Relaxed point defects in Mo3C2 (R-3c)

Each is one defect in a periodic cell, named by the atoms that it adds and removes. Nearby atoms may have rearranged, and its site needn't be the most stable one. Unless it was free, the lattice is the bulk crystal's, which may come from another functional.

One interstitial Be atom (BeC32Mo48), relaxed in r2SCAN with the lattice free:
81
Lattice="5.2012 9.0087 0 0 -18.0174 0.0001 0 -30.029 -10.0514" pbc="T T T"
C 2.563 -40.588 -9.964
C 5.181 -35.981 -9.964
C 2.66 -31.543 -9.964
C 0 -36.037 -9.95
Be 0 -30.031 -9.772
Mo 0.796 -40.572 -8.804
Mo 0.913 -37.525 -8.774
Mo 3.427 -36.07 -8.773
Mo 0.832 -34.503 -8.774
Mo 3.53 -33.08 -8.804
Mo 1.003 -31.746 -8.755
Mo 3.46 -29.979 -8.773
Mo 0.984 -28.306 -8.755
Mo 3.457 -27.075 -8.774
Mo 0.876 -25.45 -8.804
Mo 3.517 -24.045 -8.773
Mo 3.215 -21.033 -8.755
C 0 -30.031 -7.889
C 0 -39.04 -7.627
C 2.601 -34.536 -7.627
C 2.602 -25.527 -7.627
C 2.638 -28.519 -7.394
C 5.192 -24.063 -7.394
C 0 -24.026 -7.439
C 2.573 -19.494 -7.394
Mo 1.668 -30.112 -6.412
Mo 4.298 -22.426 -6.412
Mo 4.437 -19.539 -6.412
Mo 1.756 -33.112 -6.253
Mo 4.369 -28.551 -6.263
Mo 1.79 -26.97 -6.253
Mo 4.299 -25.546 -6.263
Mo 1.748 -24.09 -6.276
Mo 1.656 -21.003 -6.253
Mo 1.735 -17.98 -6.263
Mo 4.271 -16.498 -6.276
Mo 4.384 -13.471 -6.276
C 0.004 -27.04 -5.167
C 2.609 -22.515 -5.167
C 2.589 -13.513 -5.167
C 0 -18.02 -5.1
C 0 -30.031 -5.021
C 2.611 -25.516 -4.88
C 2.606 -16.532 -4.88
C 5.187 -12.011 -4.88
Mo 0.828 -25.57 -3.782
Mo 0.924 -22.536 -3.782
Mo 3.481 -21.078 -3.818
Mo 0.841 -19.463 -3.751
Mo 3.548 -18.059 -3.796
Mo 0.83 -16.57 -3.751
Mo 3.45 -14.962 -3.782
Mo 0.908 -13.477 -3.818
Mo 3.394 -12.064 -3.796
Mo 0.813 -10.496 -3.818
Mo 3.531 -9.018 -3.751
Mo 3.461 -5.919 -3.796
C 0 -24.026 -2.623
C 2.62 -19.54 -2.645
C 0.007 -14.991 -2.645
C 2.576 -10.519 -2.645
C 0 -18.02 -2.367
C 2.607 -13.509 -2.43
C 2.603 -4.515 -2.43
C 5.193 0 -2.43
Mo 1.684 -15.001 -1.274
Mo 4.362 -13.569 -1.258
Mo 1.77 -11.976 -1.272
Mo 1.745 -9.062 -1.274
Mo 1.674 -6.006 -1.258
Mo 4.35 -4.557 -1.272
Mo 1.773 -2.97 -1.274
Mo 4.283 -1.492 -1.272
Mo 4.367 1.55 -1.258
Mo 1.8 -18.068 -1.236
Mo 4.26 -10.545 -1.236
Mo 4.344 -7.428 -1.236
C 0 -12.014 -0.136
C 2.568 -7.516 -0.117
C 0.023 -3.031 -0.117
C 2.612 1.531 -0.117
